Relaxed point defects in CuAlI4 (P-43n)

Each is one defect in a periodic cell, named by the atoms that it adds and removes. Nearby atoms may have rearranged, and its site needn't be the most stable one. Unless it was free, the lattice is the bulk crystal's, which may come from another functional.

One I vacancy (Al12Cu12I47, charge +1), loosely relaxed in r2SCAN+rVV10:
71
Lattice="11.8048 11.8048 0 11.8048 0 -11.8048 0 11.8048 -11.8048" pbc="T T T"
I 10.441 10.485 -19.192
Cu 8.792 11.894 -17.756
Al 11.818 8.9 -17.715
Cu 15.293 11.234 -17.364
Al 11.118 15.812 -16.933
I 13.546 16.082 -16.323
I 10.294 7.488 -16.235
I 16.335 13.236 -16.221
I 10.209 13.57 -16.186
I 13.276 10.337 -16.145
I 7.481 10.374 -16.14
Cu 11.788 17.411 -14.944
Cu 11.81 5.931 -14.786
Al 5.876 11.831 -14.763
Al 17.805 11.749 -14.71
I 7.428 7.378 -13.38
I 4.361 10.285 -13.401
I 13.243 19.066 -13.423
I 10.299 4.4 -13.312
I 13.326 7.427 -13.275
I 16.232 10.293 -13.329
I 7.348 13.312 -13.291
I 19.283 13.273 -13.308
I 10.273 16.137 -13.251
I 16.2 16.159 -13.349
Cu 5.894 8.84 -11.872
Al 14.72 17.635 -11.873
Al 8.853 5.91 -11.85
Al 14.736 5.899 -11.789
Cu 17.737 8.835 -11.781
Cu 17.731 14.726 -11.795
Cu 5.839 14.774 -11.764
Al 8.855 17.737 -11.777
I 4.303 7.385 -10.404
I 10.249 7.459 -10.359
I 7.413 10.316 -10.355
I 7.44 4.432 -10.309
I 13.311 4.377 -10.283
I 16.195 7.366 -10.284
I 16.177 13.271 -10.304
I 7.465 16.199 -10.294
I 13.334 16.159 -10.313
I 10.303 19.245 -10.317
I 19.241 10.289 -10.232
I 4.338 13.326 -10.202
Cu 11.826 6.003 -8.918
Al 5.922 11.797 -8.905
Al 17.691 11.797 -8.866
Cu 11.812 17.699 -8.86
I 4.433 10.153 -7.588
I 7.34 1.578 -7.47
I 10.282 4.417 -7.469
I 13.381 7.424 -7.412
I 1.505 7.461 -7.397
I 10.273 10.19 -7.41
I 16.231 10.289 -7.406
I 7.411 13.267 -7.444
I 13.264 13.302 -7.427
I 10.283 16.192 -7.395
Al 11.84 8.823 -5.951
Cu 8.878 11.785 -5.889
Cu 14.719 11.783 -5.896
Al 11.805 14.765 -5.916
I 10.292 7.269 -4.485
I 4.37 1.519 -4.381
I 1.518 4.389 -4.433
I 7.459 10.223 -4.358
I 13.24 10.238 -4.375
I 10.32 13.338 -4.395
I 4.339 4.412 -1.508
I 7.451 7.377 -1.528

One I vacancy (Al12Cu12I47, charge -1), loosely relaxed in r2SCAN+rVV10:
71
Lattice="11.8048 11.8048 0 11.8048 0 -11.8048 0 11.8048 -11.8048" pbc="T T T"
I 10.351 10.321 -19.216
Cu 14.135 12.407 -17.816
Al 11.803 8.884 -17.679
Al 12.489 14.066 -17.728
Cu 8.952 11.826 -17.594
I 10.254 7.432 -16.232
I 7.374 10.254 -16.186
I 13.31 10.293 -16.213
I 13.381 16.167 -16.234
I 10.393 13.337 -16.13
I 16.126 13.359 -16.126
Cu 11.775 5.93 -14.757
Al 17.656 11.862 -14.789
Cu 11.841 17.654 -14.845
Al 5.914 11.769 -14.75
I 13.356 7.456 -13.366
I 7.452 13.262 -13.358
I 10.246 4.416 -13.283
I 4.382 10.303 -13.311
I 16.195 10.345 -13.32
I 19.223 13.287 -13.33
I 10.265 16.21 -13.341
I 16.209 16.24 -13.282
I 13.317 19.201 -13.302
I 7.483 7.45 -13.182
Al 14.833 5.941 -11.923
Cu 5.953 14.83 -11.93
Cu 17.742 8.913 -11.809
Cu 17.727 14.758 -11.782
Al 8.9 17.738 -11.832
Al 14.735 17.703 -11.799
Al 8.864 5.881 -11.7
Cu 5.85 8.86 -11.724
I 13.435 4.392 -10.482
I 4.373 13.458 -10.399
I 16.198 7.419 -10.34
I 7.458 16.245 -10.335
I 13.314 16.166 -10.32
I 10.299 19.237 -10.296
I 7.459 4.35 -10.215
I 4.305 7.392 -10.235
I 19.248 10.342 -10.236
I 16.211 13.306 -10.23
I 10.297 7.288 -10.131
I 7.244 10.292 -10.063
Cu 11.874 5.677 -8.776
Al 17.73 11.823 -8.799
Al 5.702 11.939 -8.833
Cu 11.813 17.7 -8.845
I 10.844 3.646 -7.626
I 3.901 10.737 -7.496
I 13.307 7.378 -7.402
I 10.319 10.297 -7.417
I 16.199 10.274 -7.444
I 13.296 13.335 -7.399
I 7.295 13.375 -7.417
I 10.274 16.153 -7.413
I 7.396 1.496 -7.338
I 1.497 7.399 -7.338
Al 11.788 8.807 -5.929
Cu 8.789 11.818 -5.942
Cu 14.749 11.776 -5.894
Al 11.778 14.745 -5.899
I 10.264 7.377 -4.473
I 1.477 4.342 -4.376
I 13.285 10.226 -4.401
I 7.304 10.309 -4.435
I 10.266 13.329 -4.403
I 4.379 1.479 -4.333
I 4.518 4.552 -1.676
I 7.523 7.503 -1.512

One Al vacancy (Al11Cu12I48, charge -3), relaxed in r2SCAN+rVV10:
71
Lattice="11.8048 11.8048 0 11.8048 0 -11.8048 0 11.8048 -11.8048" pbc="T T T"
I 10.351 10.343 -19.256
I 13.267 13.416 -19.233
Al 11.757 8.846 -17.713
Cu 8.852 11.803 -17.699
Cu 14.562 11.804 -17.712
Al 11.751 14.761 -17.691
I 10.166 7.357 -16.421
I 7.357 10.244 -16.239
I 13.28 10.194 -16.182
I 13.304 16.162 -16.186
I 10.348 13.267 -16.143
I 16.123 13.25 -16.147
Cu 11.784 17.709 -14.767
Cu 11.79 6.157 -14.683
Al 17.625 11.737 -14.713
Al 5.949 11.793 -14.748
I 10.206 4.434 -13.402
I 19.174 13.35 -13.441
I 7.436 7.397 -13.311
I 16.24 10.194 -13.273
I 4.4 10.29 -13.344
I 7.532 13.091 -13.256
I 10.269 16.212 -13.3
I 16.164 16.219 -13.33
I 13.335 19.225 -13.283
I 13.068 7.656 -13.204
Cu 5.913 14.845 -12.057
Al 8.906 5.896 -11.808
Cu 5.919 8.856 -11.808
Cu 17.715 14.745 -11.813
Al 8.798 17.712 -11.798
Al 14.753 17.704 -11.803
Cu 17.739 8.772 -11.553
I 13.114 4.174 -10.395
I 7.441 4.384 -10.311
I 4.368 7.382 -10.285
I 19.352 10.524 -10.346
I 16.202 13.321 -10.264
I 4.411 13.427 -10.341
I 7.505 16.109 -10.337
I 13.34 16.185 -10.315
I 10.266 19.213 -10.29
I 10.181 7.363 -10.194
I 7.373 10.251 -10.178
I 16.417 7.32 -10.068
Cu 11.785 5.656 -8.944
Al 17.756 11.817 -8.864
Al 5.817 11.877 -8.924
Cu 11.791 17.708 -8.845
I 13.283 7.366 -7.514
I 16.239 10.284 -7.512
I 4.318 10.37 -7.479
I 7.356 1.549 -7.362
I 1.502 7.443 -7.41
I 10.344 10.286 -7.409
I 7.369 13.306 -7.439
I 10.335 16.081 -7.445
I 13.386 13.376 -7.343
I 10.168 4.444 -7.188
Al 11.887 8.8 -5.974
Cu 8.853 11.809 -5.909
Cu 14.946 11.806 -5.903
Al 11.888 14.815 -5.829
I 13.39 10.234 -4.461
I 10.333 7.533 -4.36
I 7.368 10.3 -4.39
I 10.335 13.331 -4.4
I 4.429 1.524 -4.29
I 1.485 4.433 -4.282
I 4.613 4.51 -1.743
I 7.52 7.51 -1.467

One Al vacancy (Al11Cu12I48, charge -2, atomic moments summing to 0.7 μB), relaxed in r2SCAN+rVV10:
71
Lattice="11.8048 11.8048 0 11.8048 0 -11.8048 0 11.8048 -11.8048" pbc="T T T"
I 13.269 13.419 -19.257
I 10.343 10.319 -19.242
Al 11.766 8.836 -17.706
Cu 8.852 11.805 -17.704
Cu 14.591 11.804 -17.714
Al 11.766 14.775 -17.705
I 10.185 7.366 -16.366
I 13.275 10.194 -16.161
I 7.365 10.263 -16.22
I 10.34 13.295 -16.168
I 16.114 13.263 -16.155
I 13.31 16.181 -16.213
Cu 11.801 17.729 -14.774
Cu 11.758 6.103 -14.673
Al 17.628 11.743 -14.746
Al 5.939 11.799 -14.74
I 10.159 4.416 -13.392
I 19.167 13.324 -13.435
I 7.418 7.416 -13.307
I 16.231 10.207 -13.303
I 4.392 10.312 -13.332
I 7.519 13.136 -13.267
I 10.278 16.215 -13.322
I 16.164 16.225 -13.334
I 13.335 19.233 -13.281
I 13.192 7.412 -13.167
Cu 5.952 14.841 -12.007
Al 8.856 5.899 -11.804
Cu 5.898 8.865 -11.787
Cu 17.698 14.738 -11.829
Al 8.843 17.712 -11.799
Al 14.749 17.703 -11.802
Cu 17.764 8.774 -11.603
I 13.221 4.405 -10.43
I 7.421 4.372 -10.309
I 16.325 7.283 -10.283
I 4.364 7.379 -10.278
I 19.333 10.471 -10.341
I 16.194 13.296 -10.278
I 4.412 13.415 -10.312
I 7.548 16.117 -10.316
I 13.337 16.174 -10.32
I 10.279 19.211 -10.274
I 10.147 7.387 -10.208
I 7.368 10.279 -10.182
Cu 11.754 5.699 -8.941
Al 17.746 11.809 -8.875
Al 5.822 11.871 -8.886
Cu 11.807 17.69 -8.839
I 13.285 7.4 -7.503
I 16.241 10.262 -7.516
I 4.314 10.351 -7.469
I 7.361 1.536 -7.386
I 1.507 7.427 -7.387
I 10.352 10.306 -7.421
I 7.357 13.316 -7.411
I 13.392 13.367 -7.359
I 10.339 16.088 -7.416
I 10.189 4.443 -7.241
Al 11.881 8.835 -5.966
Cu 8.855 11.807 -5.907
Cu 14.917 11.806 -5.904
Al 11.884 14.78 -5.835
I 10.333 7.53 -4.384
I 13.396 10.243 -4.445
I 7.361 10.291 -4.405
I 10.348 13.308 -4.388
I 4.431 1.544 -4.289
I 1.489 4.403 -4.293
I 4.528 4.542 -1.527
I 7.554 7.5 -1.487

One interstitial I atom (Al12Cu12I49, charge +1), loosely relaxed in r2SCAN+rVV10:
73
Lattice="11.8048 11.8048 0 11.8048 0 -11.8048 0 11.8048 -11.8048" pbc="T T T"
I 11.53 13.731 -20.006
I 13.739 11.923 -19.615
I 10.14 10.098 -19.052
Al 11.249 15.063 -17.725
Al 11.772 8.754 -17.606
Cu 8.714 11.77 -17.645
Cu 15.021 11.364 -17.463
I 13.223 16.062 -16.5
I 16.223 13.233 -16.196
I 10.123 13.42 -16.183
I 10.288 7.338 -16.104
I 7.329 10.248 -16.094
I 13.255 10.16 -16.025
Cu 11.868 17.642 -14.859
Cu 11.87 5.855 -14.662
Al 5.887 11.83 -14.695
Al 17.762 11.772 -14.72
I 19.266 13.307 -13.357
I 16.179 16.141 -13.385
I 13.444 19.147 -13.436
I 7.411 7.365 -13.343
I 16.243 10.298 -13.301
I 7.448 13.282 -13.278
I 10.353 16.198 -13.311
I 10.334 4.351 -13.192
I 13.366 7.418 -13.204
I 4.362 10.382 -13.238
Al 14.791 17.657 -11.861
Al 8.858 5.914 -11.814
Cu 17.784 8.845 -11.776
Cu 5.914 8.852 -11.825
Cu 17.724 14.741 -11.827
Cu 6.009 14.844 -11.79
Al 8.948 17.743 -11.822
Al 14.818 5.955 -11.709
I 10.265 7.517 -10.39
I 10.394 19.278 -10.377
I 7.422 4.426 -10.309
I 4.377 7.366 -10.331
I 7.472 10.282 -10.269
I 19.292 10.335 -10.267
I 16.208 13.297 -10.289
I 13.376 16.194 -10.319
I 7.559 16.256 -10.273
I 13.367 4.519 -10.153
I 16.27 7.421 -10.213
I 4.498 13.379 -10.248
Al 17.725 11.806 -8.877
Al 6.045 11.878 -8.905
Cu 11.859 17.736 -8.871
Cu 11.732 6.071 -8.814
I 4.637 10.156 -7.458
I 7.396 1.528 -7.437
I 1.536 7.482 -7.367
I 13.335 7.517 -7.363
I 10.346 10.306 -7.398
I 16.253 10.325 -7.411
I 7.449 13.35 -7.393
I 13.333 13.372 -7.409
I 10.354 16.225 -7.381
I 9.892 4.953 -7.256
Cu 8.919 11.828 -5.857
Cu 14.811 11.872 -5.885
Al 11.857 14.794 -5.883
Al 11.856 8.948 -5.846
I 1.575 4.382 -4.367
I 7.436 10.281 -4.37
I 10.341 13.394 -4.364
I 4.46 1.573 -4.333
I 10.356 7.561 -4.295
I 13.345 10.37 -4.343
I 7.468 7.379 -1.522
I 4.36 4.41 -1.436

One interstitial I atom (Al12Cu12I49, charge -1), relaxed in r2SCAN+rVV10:
73
Lattice="11.8048 11.8048 0 11.8048 0 -11.8048 0 11.8048 -11.8048" pbc="T T T"
I 10.323 10.266 -19.22
I 13.3 13.339 -19.217
Al 11.813 8.827 -17.716
Cu 8.865 11.804 -17.695
Cu 14.771 11.789 -17.722
Al 11.807 14.755 -17.695
I 10.291 7.456 -16.183
I 7.402 10.304 -16.165
I 13.304 10.257 -16.209
I 10.319 13.338 -16.177
I 16.19 13.312 -16.158
I 13.305 16.193 -16.21
Cu 11.821 5.883 -14.785
Al 17.728 11.792 -14.792
Cu 11.744 17.73 -14.756
Al 5.949 11.842 -14.698
I 16.225 10.293 -13.364
I 10.269 4.398 -13.3
I 7.407 7.394 -13.303
I 13.355 7.387 -13.307
I 4.388 10.309 -13.349
I 19.222 13.29 -13.348
I 10.269 16.184 -13.31
I 16.173 16.223 -13.313
I 13.339 19.222 -13.32
I 7.512 13.17 -13.194
Al 8.85 5.914 -11.804
Al 14.787 5.882 -11.816
Cu 17.735 8.823 -11.828
Cu 5.872 8.868 -11.766
Cu 5.988 14.723 -11.79
Cu 17.699 14.751 -11.812
Al 8.866 17.67 -11.793
Al 14.705 17.681 -11.787
I 10.376 13.212 -10.399
I 13.248 16.121 -10.409
I 7.444 4.395 -10.293
I 13.347 4.385 -10.319
I 4.329 7.369 -10.274
I 10.273 7.434 -10.323
I 16.159 7.419 -10.303
I 19.221 10.295 -10.269
I 4.399 13.287 -10.274
I 16.177 13.291 -10.287
I 7.389 16.284 -10.252
I 10.287 19.218 -10.324
I 7.414 10.256 -10.232
Cu 11.806 5.917 -8.874
Al 5.937 11.808 -8.857
Al 17.698 11.805 -8.868
Cu 11.798 17.637 -8.886
I 7.408 1.503 -7.452
I 10.425 10.399 -7.519
I 10.304 4.363 -7.409
I 1.502 7.394 -7.41
I 13.306 7.444 -7.401
I 4.415 10.286 -7.448
I 16.21 10.319 -7.42
I 7.326 13.353 -7.387
I 13.321 13.371 -7.439
I 10.255 16.232 -7.339
Al 11.773 8.918 -5.954
Cu 8.888 11.821 -5.987
Cu 14.744 11.874 -5.892
Al 11.793 14.756 -5.947
I 10.274 7.471 -4.457
I 1.521 4.338 -4.413
I 7.436 10.302 -4.414
I 13.308 10.278 -4.405
I 10.32 13.335 -4.406
I 4.455 1.537 -4.341
I 4.415 4.376 -1.5
I 7.468 7.381 -1.527

I in place of one Cu atom (Al12Cu11I49, charge -2), loosely relaxed in r2SCAN+rVV10:
72
Lattice="11.8048 11.8048 0 11.8048 0 -11.8048 0 11.8048 -11.8048" pbc="T T T"
I 10.09 9.876 -19.099
I 13.857 13.728 -19.042
Al 11.4 14.127 -19.038
Cu 8.761 11.662 -17.75
Al 11.769 8.764 -17.521
I 10.417 13.325 -16.753
I 13.189 10.294 -16.163
I 10.27 7.242 -16.078
I 7.353 10.181 -16.126
I 16.359 13.382 -15.99
I 13.392 16.213 -16.006
Al 5.947 11.749 -14.695
Cu 12.061 17.779 -14.653
Cu 11.866 5.821 -14.621
Al 17.806 11.902 -14.637
I 7.54 13.302 -13.43
I 7.456 7.296 -13.261
I 13.493 7.393 -13.345
I 16.273 10.312 -13.289
I 10.374 16.206 -13.26
I 4.463 10.276 -13.232
I 16.207 16.241 -13.226
I 10.365 4.312 -13.138
I 19.348 13.268 -13.088
I 13.366 19.345 -13.012
Al 14.846 5.879 -11.796
Cu 17.755 8.859 -11.756
Cu 6.021 14.657 -11.805
Al 8.918 17.629 -11.762
Al 8.927 5.881 -11.715
Cu 5.999 8.8 -11.704
Cu 17.788 14.857 -11.721
Al 14.846 17.75 -11.693
I 10.416 7.499 -10.413
I 13.421 4.385 -10.322
I 7.565 10.327 -10.303
I 4.509 13.214 -10.294
I 16.191 13.318 -10.285
I 16.241 7.361 -10.249
I 19.227 10.297 -10.169
I 7.477 16.153 -10.242
I 13.425 16.208 -10.203
I 10.265 19.169 -10.224
I 7.519 4.447 -10.142
I 4.484 7.386 -10.136
I 10.614 1.387 -9.462
Cu 11.907 5.955 -8.92
Al 5.987 11.712 -8.807
Al 17.656 11.815 -8.837
Cu 11.867 17.714 -8.776
I 16.143 10.271 -7.47
I 7.503 13.276 -7.431
I 13.329 13.332 -7.359
I 7.181 1.49 -7.265
I 1.524 7.407 -7.261
I 13.401 7.457 -7.347
I 10.374 10.231 -7.329
I 4.572 10.28 -7.347
I 10.334 16.151 -7.34
I 10.415 4.712 -7.248
Cu 14.775 11.774 -5.852
Al 11.879 8.809 -5.809
Cu 8.897 11.78 -5.84
Al 11.84 14.745 -5.831
I 4.383 1.453 -4.251
I 1.578 4.316 -4.327
I 13.368 10.257 -4.299
I 10.352 13.341 -4.311
I 10.396 7.514 -4.209
I 7.542 10.334 -4.181
I 4.482 4.374 -1.484
I 7.493 7.368 -1.433

I in place of one Cu atom (Al12Cu11I49, charge -1, atomic moments summing to 0.8 μB), loosely relaxed in r2SCAN+rVV10:
72
Lattice="11.8048 11.8048 0 11.8048 0 -11.8048 0 11.8048 -11.8048" pbc="T T T"
I 10.898 13.148 -21.149
I 10.028 9.815 -19.107
Al 11.332 14.255 -18.946
I 13.865 14.382 -18.747
Cu 8.757 11.628 -17.758
Al 11.746 8.73 -17.548
I 10.407 13.32 -16.721
I 13.166 10.29 -16.217
I 10.261 7.227 -16.083
I 7.36 10.194 -16.096
I 16.467 13.36 -16.018
I 13.541 16.118 -15.791
Cu 11.993 17.74 -14.758
Al 5.925 11.759 -14.688
Cu 11.87 5.832 -14.622
Al 17.854 11.851 -14.623
I 7.491 13.288 -13.369
I 7.431 7.319 -13.255
I 13.46 7.427 -13.328
I 16.277 10.295 -13.308
I 10.335 16.16 -13.349
I 4.423 10.318 -13.208
I 16.313 16.196 -13.192
I 13.455 19.232 -13.191
I 10.341 4.325 -13.149
I 19.411 13.204 -13.083
Al 14.818 5.907 -11.792
Cu 17.75 8.834 -11.771
Cu 5.968 14.677 -11.766
Al 8.927 17.641 -11.82
Al 8.908 5.892 -11.725
Cu 5.963 8.816 -11.708
Cu 17.849 14.748 -11.685
Al 14.87 17.682 -11.705
I 10.365 7.52 -10.397
I 13.338 4.432 -10.338
I 7.502 10.34 -10.28
I 16.2 13.268 -10.283
I 7.541 16.142 -10.285
I 13.391 16.158 -10.278
I 10.35 19.164 -10.34
I 16.257 7.338 -10.241
I 4.41 7.407 -10.167
I 19.25 10.256 -10.192
I 4.45 13.297 -10.194
I 7.511 4.437 -10.149
Cu 11.831 5.974 -8.892
Al 5.941 11.732 -8.777
Al 17.678 11.761 -8.849
Cu 11.863 17.684 -8.809
I 16.176 10.24 -7.446
I 7.508 13.268 -7.428
I 13.345 13.33 -7.372
I 10.344 16.131 -7.365
I 7.242 1.461 -7.327
I 1.507 7.382 -7.29
I 13.396 7.372 -7.295
I 10.385 10.226 -7.35
I 4.479 10.316 -7.345
I 10.253 4.774 -7.221
Cu 14.806 11.783 -5.871
Al 11.906 8.843 -5.836
Cu 8.918 11.785 -5.838
Al 11.858 14.745 -5.839
I 4.419 1.473 -4.289
I 1.577 4.327 -4.329
I 13.385 10.267 -4.313
I 10.367 13.337 -4.317
I 10.394 7.529 -4.232
I 7.539 10.302 -4.229
I 4.436 4.372 -1.462
I 7.472 7.348 -1.478

I in place of one Al atom (Al11Cu12I49, charge -2), loosely relaxed in r2SCAN+rVV10:
72
Lattice="11.8048 11.8048 0 11.8048 0 -11.8048 0 11.8048 -11.8048" pbc="T T T"
I 10.398 10.426 -19.315
I 13.273 13.489 -19.174
Al 11.767 8.901 -17.768
Cu 8.876 11.825 -17.724
Cu 14.613 11.843 -17.694
Al 11.734 14.798 -17.61
I 10.107 7.441 -16.537
I 13.288 10.224 -16.211
I 7.377 10.285 -16.238
I 13.34 16.214 -16.198
I 10.382 13.235 -16.106
I 16.158 13.267 -16.133
Cu 11.683 6.235 -14.765
Al 5.963 11.818 -14.752
Cu 11.849 17.778 -14.767
Al 17.66 11.706 -14.747
I 9.961 4.549 -13.669
I 19.204 13.295 -13.449
I 7.321 7.491 -13.342
I 16.27 10.129 -13.339
I 4.37 10.412 -13.311
I 7.577 13.121 -13.277
I 10.346 16.227 -13.329
I 16.181 16.226 -13.331
I 13.385 19.266 -13.27
I 12.877 7.768 -13.238
I 14.103 4.175 -12.003
Al 8.785 5.939 -11.899
Cu 17.723 14.716 -11.853
Cu 6.07 14.795 -11.929
Cu 5.858 8.934 -11.775
Al 8.922 17.729 -11.796
Al 14.786 17.717 -11.795
Cu 17.772 8.762 -11.603
I 7.445 4.371 -10.352
I 19.395 10.477 -10.387
I 4.376 7.408 -10.262
I 10.038 7.439 -10.27
I 16.221 13.268 -10.316
I 4.499 13.469 -10.262
I 7.638 16.129 -10.301
I 13.376 16.185 -10.315
I 10.34 19.233 -10.27
I 11.807 3.715 -10.223
I 7.386 10.322 -10.196
I 16.445 7.278 -10.138
Al 17.799 11.789 -8.923
Cu 11.4 5.769 -8.772
Al 5.899 11.904 -8.844
Cu 11.85 17.695 -8.821
I 13.223 7.266 -7.657
I 10.417 10.306 -7.464
I 16.311 10.254 -7.54
I 4.323 10.414 -7.484
I 7.383 1.542 -7.423
I 1.536 7.471 -7.41
I 7.44 13.336 -7.373
I 13.465 13.414 -7.35
I 10.387 16.076 -7.408
I 9.995 4.495 -6.928
Al 11.92 8.77 -6.055
Cu 14.99 11.801 -5.966
Cu 8.939 11.794 -5.901
Al 11.945 14.804 -5.815
I 13.531 10.113 -4.576
I 10.387 7.597 -4.361
I 7.406 10.284 -4.437
I 10.47 13.256 -4.377
I 4.461 1.546 -4.331
I 1.469 4.527 -4.288
I 4.809 4.534 -1.684
I 7.601 7.484 -1.484

I in place of one Al atom (Al11Cu12I49, charge -1, atomic moments summing to 0.8 μB), loosely relaxed in r2SCAN+rVV10:
72
Lattice="11.8048 11.8048 0 11.8048 0 -11.8048 0 11.8048 -11.8048" pbc="T T T"
I 10.378 10.343 -19.26
I 13.239 13.486 -19.128
Al 11.87 8.937 -17.729
Cu 8.87 11.784 -17.687
Cu 14.739 11.944 -17.702
Al 11.696 14.785 -17.553
I 10.337 7.522 -16.271
I 16.312 13.473 -16.287
I 7.357 10.243 -16.233
I 13.373 10.339 -16.215
I 10.339 13.206 -16.07
I 13.283 16.168 -16.091
Al 17.771 11.923 -14.861
Al 5.945 11.789 -14.753
Cu 11.929 6.154 -14.681
Cu 11.803 17.773 -14.694
I 10.13 4.574 -13.63
I 13.519 7.643 -13.502
I 16.252 10.499 -13.434
I 19.31 13.383 -13.429
I 7.383 7.461 -13.335
I 4.381 10.368 -13.302
I 7.542 13.131 -13.287
I 10.247 16.238 -13.288
I 16.202 16.238 -13.319
I 13.37 19.261 -13.234
I 13.971 3.997 -11.944
Al 8.871 5.955 -11.886
Cu 6.016 14.753 -11.911
Cu 5.899 8.91 -11.78
Cu 17.784 14.77 -11.848
Al 14.804 17.725 -11.779
Al 8.829 17.753 -11.782
Cu 17.509 8.858 -11.74
I 15.639 7.598 -10.728
I 10.259 7.451 -10.361
I 19.228 10.29 -10.377
I 7.525 4.409 -10.34
I 4.421 7.394 -10.252
I 16.263 13.32 -10.31
I 7.456 16.237 -10.269
I 13.383 16.201 -10.3
I 10.308 19.232 -10.292
I 7.433 10.288 -10.2
I 4.493 13.388 -10.248
I 11.692 3.609 -10.134
Al 17.744 11.76 -8.917
Al 5.951 11.865 -8.841
Cu 11.858 17.729 -8.835
Cu 11.363 5.705 -8.709
I 16.233 10.214 -7.561
I 7.432 1.459 -7.478
I 13.184 7.149 -7.495
I 10.424 10.241 -7.453
I 7.529 13.33 -7.451
I 1.569 7.478 -7.394
I 4.381 10.402 -7.444
I 13.411 13.355 -7.412
I 10.383 16.16 -7.369
I 9.937 4.48 -6.856
Al 11.876 8.741 -5.968
Cu 14.895 11.765 -5.969
Cu 8.978 11.791 -5.934
Al 11.936 14.774 -5.868
I 13.494 10.102 -4.523
I 4.463 1.485 -4.389
I 1.583 4.419 -4.371
I 7.437 10.336 -4.427
I 10.483 13.259 -4.392
I 10.326 7.591 -4.281
I 4.663 4.423 -1.653
I 7.411 7.455 -1.467

I in place of one Al atom (Al11Cu12I49, charge -3, atomic moments summing to 0.7 μB), loosely relaxed in r2SCAN+rVV10:
72
Lattice="11.8048 11.8048 0 11.8048 0 -11.8048 0 11.8048 -11.8048" pbc="T T T"
I 10.411 10.427 -19.315
I 13.205 13.573 -19.178
Al 11.774 8.893 -17.773
Cu 8.872 11.815 -17.717
Cu 14.537 11.915 -17.725
Al 11.661 14.817 -17.566
I 10.136 7.412 -16.547
I 7.355 10.244 -16.284
I 13.304 10.226 -16.231
I 10.381 13.179 -16.073
I 16.127 13.28 -16.131
I 13.295 16.197 -16.134
Cu 11.713 6.198 -14.745
Al 17.634 11.724 -14.748
Al 5.997 11.781 -14.739
Cu 11.818 17.785 -14.727
I 9.971 4.524 -13.684
I 19.189 13.314 -13.465
I 7.414 7.475 -13.299
I 16.264 10.145 -13.325
I 4.403 10.346 -13.321
I 10.285 16.236 -13.336
I 16.191 16.254 -13.348
I 12.817 7.8 -13.221
I 7.648 12.977 -13.229
I 13.379 19.273 -13.246
I 14.023 3.807 -12.362
Cu 6.134 14.835 -12.045
Cu 17.724 14.736 -11.863
Al 8.876 5.885 -11.844
Cu 5.922 8.917 -11.779
Al 14.801 17.728 -11.792
Al 8.894 17.759 -11.791
Cu 17.791 8.791 -11.58
I 19.416 10.534 -10.377
I 4.516 13.534 -10.373
I 7.401 4.389 -10.341
I 4.391 7.413 -10.263
I 16.228 13.287 -10.31
I 7.627 16.151 -10.307
I 13.397 16.183 -10.321
I 10.362 19.229 -10.26
I 10.033 7.431 -10.19
I 11.453 3.605 -10.115
I 16.467 7.285 -10.143
I 7.378 10.296 -10.132
Al 17.815 11.825 -8.908
Al 5.864 11.972 -8.911
Cu 11.873 17.698 -8.822
Cu 11.29 5.659 -8.675
I 13.161 7.171 -7.588
I 16.308 10.274 -7.566
I 4.242 10.51 -7.544
I 7.392 1.564 -7.397
I 1.56 7.476 -7.411
I 10.418 10.297 -7.442
I 7.432 13.362 -7.399
I 10.408 16.062 -7.442
I 13.486 13.407 -7.336
I 9.868 4.551 -6.697
Al 11.922 8.759 -6.025
Cu 8.926 11.822 -5.918
Cu 15.036 11.811 -5.942
Al 11.964 14.82 -5.82
I 13.561 10.106 -4.581
I 7.367 10.314 -4.464
I 10.464 13.272 -4.393
I 4.481 1.519 -4.287
I 1.496 4.534 -4.317
I 10.392 7.683 -4.269
I 5.271 4.552 -2.027
I 7.689 7.639 -1.44

Cu in place of one I atom (Al12Cu13I47, charge +2), relaxed in r2SCAN+rVV10:
72
Lattice="11.8048 11.8048 0 11.8048 0 -11.8048 0 11.8048 -11.8048" pbc="T T T"
I 10.691 10.656 -19.133
Al 11.871 8.756 -17.706
Cu 8.759 11.805 -17.638
Cu 14.83 11.703 -17.461
Al 11.826 14.677 -17.496
Cu 11.94 12.074 -17.293
I 10.255 7.472 -16.271
I 7.396 10.231 -16.179
I 13.381 16.119 -16.198
I 16.189 13.351 -16.108
I 13.299 10.257 -16.026
I 10.205 13.366 -15.939
Cu 11.793 5.897 -14.797
Al 5.866 11.819 -14.83
Cu 11.807 17.763 -14.782
Al 17.74 11.77 -14.739
I 7.45 13.349 -13.483
I 4.405 10.334 -13.365
I 19.258 13.277 -13.361
I 13.437 19.199 -13.418
I 10.254 4.404 -13.337
I 7.48 7.446 -13.251
I 13.285 7.455 -13.328
I 16.235 10.336 -13.266
I 10.345 16.247 -13.266
I 16.262 16.215 -13.315
Al 14.872 5.976 -11.953
Cu 6.023 14.991 -12.025
Al 8.859 5.875 -11.778
Cu 5.866 8.876 -11.797
Cu 17.819 8.885 -11.759
Cu 17.751 14.707 -11.791
Al 14.78 17.679 -11.834
Al 8.937 17.83 -11.806
I 4.463 13.498 -10.6
I 13.459 4.375 -10.543
I 7.511 16.292 -10.353
I 7.463 4.365 -10.259
I 4.334 7.396 -10.3
I 16.213 7.422 -10.337
I 13.359 16.169 -10.343
I 10.411 19.322 -10.328
I 10.257 7.318 -10.186
I 19.31 10.326 -10.179
I 16.226 13.297 -10.23
I 7.246 10.274 -10.093
Cu 11.975 5.832 -8.983
Al 5.744 12.006 -8.975
Cu 11.834 17.684 -8.895
Al 17.715 11.786 -8.815
I 3.696 10.776 -7.879
I 10.782 3.717 -7.795
I 10.278 10.258 -7.472
I 13.25 13.32 -7.476
I 7.395 1.533 -7.368
I 1.58 7.425 -7.394
I 13.342 7.361 -7.406
I 16.223 10.269 -7.412
I 7.221 13.355 -7.402
I 10.276 16.214 -7.44
Al 11.777 8.823 -5.982
Cu 8.804 11.803 -5.98
Cu 14.683 11.786 -5.952
Al 11.768 14.747 -5.96
I 10.266 7.272 -4.59
I 7.283 10.267 -4.495
I 10.24 13.349 -4.465
I 4.356 1.507 -4.423
I 1.481 4.357 -4.45
I 13.229 10.243 -4.433
I 4.528 4.644 -1.77
I 7.579 7.538 -1.531
